Relaxed point defects in TlZnF3 (Pm-3m)

Each is one defect in a periodic cell, named by the atoms that it adds and removes. Nearby atoms may have rearranged, and its site needn't be the most stable one. Unless it was free, the lattice is the bulk crystal's, which may come from another functional.

One F vacancy (F35Tl12Zn12, charge +1), relaxed in r2SCAN:
59
Lattice="4.1208 8.2417 4.1208 4.1208 4.1208 -8.2417 -4.1208 8.2417 -4.1208" pbc="T T T"
F 2.066 8.245 -10.289
F 0.003 10.307 -10.299
Zn 2.059 10.335 -10.301
F 2.011 12.434 -10.305
F 2.014 14.418 -8.308
F 2.108 6.186 -8.18
F -2.044 10.322 -8.249
F 2.06 10.303 -8.244
Tl 0.004 12.337 -8.211
F 2.125 4.189 -6.186
Zn 1.82 6.174 -6.186
F 2.111 8.172 -6.185
F 6.119 8.173 -6.184
Zn -2.064 10.301 -6.17
F 0.001 10.288 -6.176
Zn 2.063 10.27 -6.186
F 4.12 10.296 -6.191
Zn 6.161 10.279 -6.182
F 2.057 12.359 -6.201
F 6.182 12.368 -6.167
F -0.002 14.403 -6.205
Zn 2.054 14.422 -6.204
F 4.122 14.423 -6.182
Zn 6.19 14.424 -6.163
F 2.061 16.477 -6.201
F 2.106 6.181 -4.187
Tl 0.036 12.385 -4.158
Tl 4.084 12.353 -4.162
Tl 4.073 16.503 -4.157
Tl 0.001 8.242 -4.124
Tl 4.135 8.255 -4.097
F -2.104 10.301 -4.061
F 2.101 10.283 -4.142
F 6.181 10.302 -4.123
F 2.027 14.419 -4.135
F 2.061 4.121 -2.062
F 0.001 6.195 -2.072
Zn 2.066 6.182 -2.077
F 2.101 8.227 -2.086
Zn -1.818 10.309 -2.061
F 0.131 10.281 -2.074
Zn 2.141 10.304 -2.057
F 4.167 10.316 -2.081
Zn 6.203 10.325 -2.065
F 2.061 12.363 -2.061
Zn 1.982 14.421 -2.067
F 3.991 14.443 -2.052
F 0.005 2.08 -2.042
F -0.045 14.409 -2.046
F 2.022 16.497 -2.041
Tl -0.002 4.146 -0.037
F 2.046 6.162 0.001
Tl 0.05 8.222 0.03
Tl 4.122 8.242 -0.002
F 2.095 10.306 0.01
Tl 4.088 12.34 0.03
Tl 0.038 12.372 0.036
F 2.021 14.443 0.017
Tl 4.108 8.227 4.091

One F vacancy (F35Tl12Zn12, charge -1), loosely relaxed in r2SCAN:
59
Lattice="4.1208 8.2417 4.1208 4.1208 4.1208 -8.2417 -4.1208 8.2417 -4.1208" pbc="T T T"
F 2.062 8.254 -10.292
F -0.01 10.315 -10.29
Zn 2.026 10.299 -10.322
F 2.027 12.364 -10.298
Zn 1.249 14.402 -10.32
F 2.086 6.186 -8.252
F 2.061 10.301 -8.245
Tl -0.007 12.311 -8.162
F 2.036 14.418 -8.233
Tl 0.073 8.144 -8.138
F 2.085 4.131 -6.177
Zn 2.873 6.21 -6.164
F 2.09 8.241 -6.192
F 6.158 8.241 -6.191
Zn -2.081 10.296 -6.172
F 0.005 10.269 -6.163
Zn 2.095 10.304 -6.169
F 4.13 10.288 -6.202
Zn 6.147 10.314 -6.212
F 2.06 12.35 -6.199
F 0.005 14.416 -6.195
Zn 2.05 14.405 -6.172
F 4.122 14.423 -6.184
F 2.05 16.483 -6.182
Tl 0.065 4.249 -4.224
F 2.058 2.067 -4.1
F 2.089 6.18 -4.116
Tl 0 8.247 -4.121
Tl 4.143 8.292 -4.09
F -2.092 10.303 -4.127
F 2.115 10.294 -4.131
F 6.181 10.301 -4.123
Tl 4.19 12.463 -4.061
F 2.026 14.425 -4.145
Tl -0.064 12.23 -4.02
F -0.004 2.065 -2.05
F 2.06 4.121 -2.06
F -0.004 6.214 -2.082
Zn 2.082 6.188 -2.072
F 2.122 8.231 -2.065
F 0.152 10.293 -2.053
Zn 2.116 10.307 -2.052
F 2.063 12.363 -2.063
F -0.028 14.397 -2.079
Zn 2.013 14.419 -2.077
F 3.98 14.431 -2.074
F 2.004 16.493 -2.06
F 4.153 10.326 -2.047
Zn 6.216 10.295 -2.033
Tl 0.007 4.172 -0.084
Tl -0.074 8.342 -0.11
Tl -0.07 12.255 -0.073
F 2.063 6.175 -0.025
Tl 4.121 8.239 0
F 2.101 10.298 0.018
F 2.01 14.431 0.001
Tl -0.023 16.428 -0.043
Zn 2.072 10.32 2.046
F 2.071 8.243 2.056

One Zn vacancy (F36Tl12Zn11, charge -2), relaxed in r2SCAN:
59
Lattice="4.1208 8.2417 4.1208 4.1208 4.1208 -8.2417 -4.1208 8.2417 -4.1208" pbc="T T T"
Tl 0.147 12.51 -8.374
Tl 0.014 8.262 -8.241
F 2.065 10.249 -8.228
F 2.06 14.419 -8.037
Zn -2.047 10.324 -6.274
Zn 1.97 6.203 -6.171
F 3.914 6.181 -6.182
F 2.013 8.264 -6.181
F 0.02 10.311 -6.236
Zn 2.063 10.302 -6.184
F 4.107 10.352 -6.186
F 4.105 18.491 -6.178
F 2.061 12.339 -6.133
F -0.017 14.411 -6.128
Zn 2.051 14.398 -6.093
F 4.138 14.42 -6.14
F 2.053 16.494 -6.13
Tl 4.251 8.094 -4.267
F -2.058 10.302 -4.331
Tl 0.004 4.14 -4.11
F 2.007 6.189 -4.103
F 2.116 10.292 -4.141
F 6.177 10.35 -4.106
Tl 4.119 12.342 -4.136
F 2.066 14.414 -4.096
F 6.135 14.425 -4.138
Tl -3.959 8.395 -3.962
Tl -0.13 8.387 -3.977
Tl -0.147 12.213 -3.99
F 2.063 4.142 -2.11
Zn -2.061 6.08 -2.063
F 0.017 6.129 -2.059
Zn 2.061 6.18 -2.059
F -2.059 8.027 -2.063
F 2.112 8.217 -2.064
F 0.209 10.297 -2.064
Zn 2.152 10.278 -2.074
F 4.149 10.293 -2.059
Zn 6.205 10.301 -2.085
F 6.128 12.349 -2.055
F 2.115 12.373 -2.071
F 4.094 14.43 -2.067
F 0.018 14.471 -2.066
F 2.07 16.47 -2.116
Zn 2.038 14.422 -2.039
Tl -0.158 12.208 -0.16
Tl -0.145 8.359 -0.149
F 2.059 6.232 -0.016
Tl 4.109 8.22 -0.004
F 2.106 10.297 0.013
F 6.178 10.309 -0.03
F 2.067 14.371 -0.018
Tl 0.148 4.001 0.145
F 4.107 10.303 2.012
F 2.061 4.331 2.059
Zn 2.063 6.279 2.061
F 2.064 8.27 2.062
Zn 2.062 10.3 2.059
F 2.061 12.331 2.056

One Tl vacancy (F36Tl11Zn12, charge -1), relaxed in r2SCAN:
59
Lattice="4.1208 8.2417 4.1208 4.1208 4.1208 -8.2417 -4.1208 8.2417 -4.1208" pbc="T T T"
F -2.055 10.306 -8.251
F 2.068 10.299 -8.253
Tl -0.002 12.356 -8.312
F 2.066 14.435 -8.253
Zn 2.09 6.153 -6.222
F 4.122 6.216 -6.159
F 2.059 8.24 -6.186
Zn -2.084 10.276 -6.164
F 0.004 10.308 -6.196
Zn 2.065 10.302 -6.193
F 4.127 10.296 -6.194
F 2.071 12.365 -6.199
Zn 2.065 14.429 -6.192
F 4.126 14.43 -6.194
F 2.06 16.488 -6.185
F 4.125 18.517 -6.161
F 2.057 6.184 -4.132
Tl -0.059 8.235 -4.134
Tl 4.129 8.246 -4.136
F -2.024 10.336 -4.131
F 2.064 10.305 -4.131
F 6.154 10.272 -4.127
Tl -0.002 12.365 -4.126
Tl 4.187 12.371 -4.125
F 2.071 14.422 -4.131
F 6.155 14.453 -4.131
Tl 4.119 16.487 -4.126
F 2.068 4.12 -2.074
Zn -2.086 6.203 -2.097
F 0 6.178 -2.065
Zn 2.06 6.181 -2.071
F 4.124 6.184 -2.072
F 2.057 8.244 -2.066
Zn -2.089 10.285 -2.099
F 0.002 10.313 -2.069
Zn 2.062 10.308 -2.068
F 4.125 10.3 -2.062
Zn 6.216 10.332 -2.094
F 2.069 12.367 -2.073
F 0.008 14.394 -2.104
F 4.126 14.424 -2.071
F 2.095 16.486 -2.101
F -2.027 8.245 -2.04
F 6.155 12.363 -2.041
Zn 2.041 14.453 -2.043
Tl 0.004 4.074 -0.009
F 2.063 6.176 -0.009
Tl 0.003 8.245 -0.008
F 2.059 10.308 -0.006
Tl 0.006 12.413 -0.009
Tl 4.127 12.363 -0.012
F 2.094 14.397 -0.01
Tl 4.13 8.253 0.052
F 2.066 4.125 2.049
F 2.035 8.245 2.022
F 4.126 10.332 2.023
Zn 2.098 6.207 2.082
Zn 2.093 10.285 2.083
F 2.064 12.364 2.051

One interstitial F atom (F37Tl12Zn12, charge +1), loosely relaxed in r2SCAN:
61
Lattice="4.1208 8.2417 4.1208 4.1208 4.1208 -8.2417 -4.1208 8.2417 -4.1208" pbc="T T T"
F 2.053 12.315 -10.272
Zn 2.061 10.228 -10.236
Zn 2.078 14.354 -10.232
Tl 0.105 8.154 -8.234
F 1.942 10.493 -8.234
Tl 0.023 12.334 -8.234
Tl 4.107 12.355 -8.166
F 2.069 14.416 -8.217
Tl 4.154 16.448 -8.19
Tl 4.102 20.534 -8.172
F 3.105 8.339 -7.635
F 2.086 4.082 -6.165
F 4.154 6.145 -6.207
Zn 2.099 6.2 -6.207
Zn -1.931 10.138 -6.247
Zn 2.146 10.136 -6.235
F 4.182 10.335 -6.162
F 4.141 14.39 -6.173
F 6.163 16.437 -6.169
F 4.11 18.494 -6.163
F 0.045 10.259 -6.13
F 2.091 12.333 -6.149
F 0.023 14.422 -6.124
Zn 2.089 14.387 -6.149
Zn 6.215 14.409 -6.145
F 2.074 16.441 -6.144
F 1.788 8.169 -5.76
F 2.044 6.09 -4.086
Tl 4.14 8.235 -4.139
F 6.203 10.228 -4.119
F 2.097 10.287 -4.089
F -2.109 10.402 -4.132
Tl 0.243 12.295 -4.117
Tl 4.149 12.326 -4.102
F 6.14 14.253 -4.116
F 2.083 14.399 -4.076
F 2.044 18.488 -4.092
F -2.032 6.112 -4.049
Tl -0.026 8.181 -4.03
Zn 2.15 6.244 -2.123
F 0 14.352 -2.053
F 2.147 4.062 -1.956
F 2.05 8.224 -2.012
F 4.139 10.241 -2.036
F -0.015 10.312 -2.033
Zn 2.078 10.272 -2.032
Zn 6.189 10.259 -2.048
F 2.079 12.321 -2.013
Zn 2.081 14.373 -2.007
F 4.12 14.355 -2.02
F 2.038 16.416 -1.994
F 0.102 2.309 -1.819
F 0.081 5.848 -1.816
Tl 0.741 4.05 -0.289
Tl 4.141 12.335 -0.071
F 2.011 5.994 -0.022
Tl 4.166 8.204 0.005
F 2.119 10.274 0.042
F 1.882 4.083 1.823
F 2.148 8.227 2.033
Zn 2.099 6.183 2.099

One interstitial F atom (F37Tl12Zn12, charge -1), loosely relaxed in r2SCAN:
61
Lattice="4.1208 8.2417 4.1208 4.1208 4.1208 -8.2417 -4.1208 8.2417 -4.1208" pbc="T T T"
Zn 2.032 10.305 -10.326
F 2.031 10.373 -8.267
Tl 4.069 12.395 -8.253
Tl 4.081 16.421 -8.256
Tl -0.039 8.274 -8.215
Tl 3.988 8.378 -8.22
Tl -0.017 12.345 -8.23
F 2.059 14.421 -8.205
F 0.025 10.271 -6.395
Zn 2.072 6.145 -6.172
F 2.042 8.222 -6.163
Zn 2.016 10.297 -6.151
Zn 6.139 10.27 -6.177
F 6.149 12.327 -6.16
Zn 2.061 14.421 -6.184
F 4.131 14.403 -6.18
F 2.043 16.467 -6.168
F 6.159 16.484 -6.174
F 4.095 18.516 -6.152
F -2.064 8.248 -6.095
F 4.075 10.297 -6.132
F 2.062 12.365 -6.138
Zn 6.19 14.416 -6.149
F 4.06 6.176 -5.929
Zn -2.059 10.288 -5.864
F 2.054 6.073 -4.062
Tl 0.093 8.063 -4.106
Tl 4.127 8.177 -4.12
F 6.09 10.215 -4.113
F -0.946 10.297 -4.1
F 2.026 10.298 -4.097
Tl 8.122 12.19 -4.107
Tl 4.102 12.344 -4.104
Tl 0.09 12.518 -4.096
F 6.183 14.39 -4.107
F 2.121 14.48 -4.097
Zn -2.088 10.282 -2.336
F 4.109 6.175 -2.064
F -2.071 8.253 -2.135
Zn 2.021 10.275 -2.052
F 6.143 12.325 -2.072
F 4.138 14.392 -2.08
F 2.039 4.072 -1.952
Zn 2.053 6.146 -2.014
F -0.018 6.162 -2.046
F 2.048 8.207 -2.038
F 4.074 10.289 -2.031
Zn 6.14 10.272 -2.031
F 2.062 12.362 -2.05
F -0.011 14.41 -2.043
Zn 2.083 14.419 -2.029
F 0.018 10.295 -1.807
F 0.93 2.032 0.02
F 2.034 6.181 0.026
Tl 4.128 8.269 0.038
F 2.05 10.286 0.022
F 6.145 10.269 -0.011
Tl 4.143 12.302 0.035
F 2.051 14.387 0.003
F 4.075 10.273 1.85
F 2.035 4.082 2.008

One interstitial Zn atom (F36Tl12Zn13, charge +2), relaxed in r2SCAN:
61
Lattice="4.1208 8.2417 4.1208 4.1208 4.1208 -8.2417 -4.1208 8.2417 -4.1208" pbc="T T T"
F 0.027 10.316 -10.334
Zn 2.072 10.214 -10.213
Zn 2.065 14.511 -10.216
Tl 4.116 8.247 -8.234
F 2.053 10.312 -8.223
Tl 0.006 12.379 -8.24
F 2.066 14.401 -8.228
Tl 4.126 16.48 -8.234
Zn -2.071 10.394 -6.28
F -0.015 6.201 -6.163
Zn 2.06 6.183 -6.186
F 4.136 6.164 -6.207
F -0.025 10.291 -6.16
Zn 2.062 10.339 -6.202
F 4.115 10.309 -6.184
F 2.044 12.368 -6.167
Zn 2.06 14.423 -6.184
F 4.122 14.422 -6.182
F 2.079 16.48 -6.202
F -2.062 8.245 -6.106
F 2.059 8.246 -6.146
F 6.171 12.364 -6.138
F 2.064 6.217 -4.126
F -2.055 6.26 -4.127
Zn -2.062 8.243 -4.126
Tl 0.538 8.255 -4.11
Tl 4.205 8.259 -4.107
F -2.066 10.226 -4.122
F 2.058 10.263 -4.117
F 6.186 10.344 -4.131
Tl 4.036 12.346 -4.142
Tl 7.705 12.349 -4.143
Tl -0.003 12.368 -4.136
F 2.057 14.445 -4.14
F 6.18 14.387 -4.124
Tl 4.117 16.468 -4.13
F 2.07 18.538 -4.149
F 2.054 4.145 -2.052
F -0.009 6.2 -2.083
F 4.121 6.185 -2.068
F -2.058 8.241 -2.143
F 2.074 8.242 -2.112
F -0.012 10.278 -2.084
F 4.128 10.299 -2.064
F 6.183 12.361 -2.106
Zn 2.056 14.335 -2.149
F 0.011 2.043 -2.047
Zn 2.079 6.169 -2.032
Zn 2.075 10.314 -2.022
Zn 6.182 10.266 -2.047
F 2.055 12.341 -2.047
F 0.013 14.448 -2.045
F 2.059 6.208 -0.005
Tl 0.01 8.248 0.011
Tl 4.115 8.236 -0.017
F 2.063 10.279 -0.001
Tl 4.126 12.361 -0.015
F 2.068 4.143 2.039
Zn 2.048 6.168 2.017
Zn 2.045 10.318 2.024
F 2.069 12.342 2.043

One interstitial Tl atom (F36Tl13Zn12, charge +3), loosely relaxed in r2SCAN:
61
Lattice="4.1208 8.2417 4.1208 4.1208 4.1208 -8.2417 -4.1208 8.2417 -4.1208" pbc="T T T"
F 0.054 10.363 -10.391
F 2.093 16.543 -10.257
Zn 2.066 10.175 -10.16
Zn 2.081 14.559 -10.176
F 2.076 12.368 -10.079
Tl 4.114 8.261 -8.224
F 2.024 10.279 -8.182
Tl 0.01 12.395 -8.218
Tl 4.124 12.377 -8.193
F 2.069 14.431 -8.2
Tl 4.134 16.46 -8.215
Zn -2.064 10.431 -6.333
F 4.139 6.149 -6.218
F -0.02 6.216 -6.152
Zn 2.059 6.185 -6.187
Zn 2.06 10.352 -6.196
F 2.024 12.362 -6.169
Zn 2.06 14.424 -6.186
F 4.147 14.398 -6.167
F 2.097 16.484 -6.201
F 1.997 8.239 -6.063
F -0.051 10.246 -6.099
F 4.117 10.312 -6.144
F 6.238 12.366 -6.057
Tl 3.995 12.345 -4.164
Tl -0.011 12.388 -4.157
F 2.055 14.419 -4.17
Tl 4.112 16.452 -4.153
F 2.098 18.571 -4.19
F 1.995 6.299 -4.134
Tl -2.061 8.242 -4.124
Tl 0.62 8.26 -4.102
Tl 4.245 8.258 -4.084
F 1.997 10.175 -4.124
F 6.248 10.429 -4.127
F -2.076 10.53 -4.095
Tl 7.61 12.349 -4.142
F 6.243 14.306 -4.118
F 2.049 16.487 -2.29
F 2.006 8.238 -2.193
F 6.243 12.367 -2.186
Zn 2.045 14.289 -2.194
F 2.007 4.17 -2.084
F 4.097 6.207 -2.084
F -0.035 6.251 -2.125
F -0.016 10.223 -2.128
F 4.128 10.292 -2.104
Zn 6.182 10.251 -2.056
F 2.034 12.304 -2.113
F 0.037 1.994 -2.002
F -2.004 4.074 -2.041
Zn 2.066 6.162 -2.013
Zn 2.08 10.312 -2.014
F 0.023 14.504 -2
Tl 4.12 8.228 -0.052
F 2.045 6.217 0
F 2.08 10.269 -0.01
Tl 4.128 12.344 -0.024
F 2.079 14.196 -0.031
Zn 2.045 6.171 2.003
Zn 2.057 10.325 1.999

One interstitial Tl atom (F36Tl13Zn12, charge +1), loosely relaxed in r2SCAN:
61
Lattice="4.1208 8.2417 4.1208 4.1208 4.1208 -8.2417 -4.1208 8.2417 -4.1208" pbc="T T T"
F 2.089 8.203 -10.258
Zn 2.063 10.212 -10.228
Zn 2.063 14.504 -10.221
F 2.054 12.381 -9.928
F 2.041 10.264 -8.226
Tl 0.002 12.377 -8.225
F 2.032 14.493 -8.209
Tl 4.116 16.464 -8.227
Zn -2.061 10.389 -6.266
F 4.135 18.588 -6.252
F 4.134 6.137 -6.238
Zn 2.057 6.186 -6.184
F 2.134 8.242 -6.243
Zn 2.075 10.34 -6.228
F 4.123 10.314 -6.184
F 2.064 12.365 -6.214
Zn 2.061 14.425 -6.185
F 4.12 14.413 -6.193
F 2.059 16.484 -6.159
F -0.02 6.236 -6.126
F 6.181 8.273 -6.123
F -0.011 10.263 -6.121
Tl 4.014 12.345 -4.154
F 2.091 14.356 -4.16
F 2.084 2.108 -4.15
Tl 0.011 4.111 -4.118
F 2.129 6.143 -4.126
Tl -2.082 8.231 -4.13
Tl 0.766 8.281 -4.115
Tl 4.226 8.26 -4.096
F 6.099 10.222 -4.116
F 2.148 10.384 -4.137
F -2.049 10.677 -4.114
Tl 7.478 12.335 -4.129
Tl 0.005 12.378 -4.145
F 6.107 14.469 -4.119
Tl 4.12 16.475 -4.149
F 2.07 16.48 -2.451
F 2.038 4.158 -2.104
F 4.124 6.193 -2.056
F -0.014 6.251 -2.122
F -0.002 10.262 -2.107
F 4.122 10.293 -2.069
F 2.067 12.33 -2.129
Zn 2.057 14.341 -2.148
F 0.016 1.994 -2.004
Zn 2.08 6.168 -2.031
F 2.121 8.25 -1.988
Zn 2.081 10.326 -2.012
Zn 6.17 10.267 -2.025
F 6.103 12.369 -2.004
F 0.009 14.464 -2.02
Tl -0.005 4.128 -0.007
F 2.061 6.15 -0.01
Tl 4.115 8.234 -0.014
Tl 0.008 8.25 0.007
F 2.066 10.333 0.004
F 2.054 14.029 -0.007
Zn 2.044 6.156 2.006
F 2.005 8.233 1.978
Zn 2.043 10.316 2.026

Zn in place of one Tl atom (F36Tl11Zn13, charge +1), loosely relaxed in r2SCAN:
60
Lattice="4.1208 8.2417 4.1208 4.1208 4.1208 -8.2417 -4.1208 8.2417 -4.1208" pbc="T T T"
F 2.091 10.305 -8.264
Tl 0.038 12.324 -8.275
F 1.993 14.402 -8.297
F 4.098 5.923 -6.669
F 2.122 8.247 -6.196
F 6.144 8.178 -6.203
F -2.044 8.251 -6.198
Zn -2.03 10.283 -6.151
F 0.032 10.303 -6.234
Zn 2.08 10.31 -6.194
F 4.166 10.358 -6.172
F 2.044 12.369 -6.223
Zn 2.031 14.416 -6.203
F 4.106 14.386 -6.21
Zn 6.102 14.497 -6.228
F 2.037 16.45 -6.165
F 4.114 18.523 -6.183
Zn 1.99 6.258 -6.139
Zn 6.216 10.281 -6.136
F 6.437 12.385 -5.703
F 2.124 6.098 -4.171
Tl -0.017 4.152 -4.13
F -2.048 6.169 -4.123
Tl -0.041 8.254 -4.108
Tl 4.144 8.251 -4.107
F 6.194 10.176 -4.122
F -1.939 10.269 -4.127
F 2.082 10.296 -4.134
Tl 0.018 12.349 -4.106
Tl 3.978 12.344 -4.123
Zn 7.544 13.067 -4.131
F 2.061 14.419 -4.11
F 6.091 14.514 -4.131
Tl 4.061 16.533 -4.128
F 6.414 12.382 -2.532
F -1.987 4.124 -2.092
F 2.026 4.093 -2.052
Zn -2.083 6.2 -2.099
F 0.038 6.185 -2.083
F 4.099 6.159 -2.053
F -2.03 8.23 -2.068
F 2.11 8.234 -2.066
Zn -2.023 10.258 -2.109
Zn 2.091 10.29 -2.056
F 4.168 10.328 -2.076
Zn 6.214 10.283 -2.096
Zn 2.075 6.176 -2.048
F 0.055 10.275 -2.027
F 2.082 12.345 -2.022
F -0.004 14.401 -2.036
Zn 2.024 14.45 -2.031
F 4.12 14.37 -2.045
F -0.016 1.831 -1.602
Tl 0.05 4.251 -0.003
Tl -0.024 8.234 -0.047
Tl 4.161 8.2 0.027
F 2.162 10.238 0.05
F 6.137 10.346 -0.005
Tl -0.01 12.404 -0.036
F 2.077 6.24 0.058
